Relaxed structures: R3m MoS2(0001) on R-3m AgScO2(0001)

2 cells of MoS2(0001) on 2 of AgScO2(0001), with [1-210] along [11-20]; the film is strained by +0.7% and +0.7% in the plane and +0.1% along its normal. The learned potential PET-MAD placed the film on the substrate, for up to three pairs of terminations. DFT then relaxed up to 6 Å on each side of the interface, with the rest of the substrate held and the rest of the film rigid, and the same atoms of each slab alone.

The interface (6 Ag, 8 Mo, 12 O, 16 S and 6 Sc atoms), relaxed in r2SCAN+rVV10:
48
Lattice="-1.5997 2.7708 0 -4.7991 -2.7708 0 0 0 56" pbc="T T F"
Ag -4.7 -0.859 7.363
O -4.785 -2.757 8.756
O -3.213 -0.001 8.836
Sc -1.619 0.919 9.769
Sc -3.182 -1.83 9.893
O -1.576 -0.905 10.848
O -4.827 -0.935 10.858
Ag -4.799 -0.924 12.91
Ag -1.6 -0.924 12.91
O -4.799 -0.924 14.977
O -1.6 -0.924 14.977
Sc -3.199 0 16.006
Sc 0 0 16.006
O -3.199 -1.847 17.034
O -1.6 0.924 17.034
Ag -3.199 -1.847 19.101
Ag -1.6 0.924 19.101
O -3.143 -1.81 21.154
O -1.628 0.912 21.183
Sc -4.801 -0.919 22.09
Sc -1.568 -0.9 22.284
O -4.743 -2.733 23.182
O -3.239 -0.017 23.285
Ag -3.345 -1.922 24.735
S -1.625 0.927 27.041
S -3.224 -1.844 27.056
Mo -3.221 0.005 28.598
Mo -0.029 0 28.598
S -3.225 -1.844 30.14
S -1.625 0.927 30.146
S -4.816 -0.915 33.225
S -1.617 -0.915 33.225
Mo -3.218 -1.839 34.775
Mo -1.618 0.932 34.775
S -4.818 -0.916 36.324
S -1.618 -0.916 36.324
S -3.217 0.009 39.432
S -0.017 0.009 39.432
Mo -4.817 -0.915 40.983
Mo -1.618 -0.915 40.983
S -3.218 0.008 42.531
S -0.019 0.008 42.531
S -3.22 -1.837 45.565
S -1.621 0.934 45.565
Mo -3.219 0.01 47.114
Mo -0.02 0.01 47.114
S -3.22 -1.838 48.662
S -1.621 0.933 48.662

The strained slab of R3m MoS2(0001) alone (8 Mo and 16 S atoms), relaxed in r2SCAN+rVV10:
24
Lattice="-1.5997 2.7708 0 -4.7991 -2.7708 0 0 0 35.84" pbc="T T F"
S -3.197 -1.825 7.135
S -1.597 0.945 7.135
Mo -4.797 -2.749 8.685
Mo -3.198 0.021 8.684
S -3.197 -1.824 10.233
S -1.598 0.947 10.233
S -4.797 -0.896 13.268
S -1.598 -0.896 13.268
Mo -3.199 -1.821 14.818
Mo -1.599 0.95 14.818
S -4.799 -0.898 16.367
S -1.599 -0.898 16.367
S -4.797 -2.744 19.475
S -3.198 0.027 19.475
Mo -4.798 -0.897 21.026
Mo -1.599 -0.897 21.026
S -4.799 -2.745 22.575
S -3.199 0.026 22.575
S -3.201 -1.819 25.608
S -1.601 0.952 25.608
Mo -4.8 -2.743 27.157
Mo -3.2 0.028 27.157
S -3.201 -1.82 28.705
S -1.602 0.951 28.705
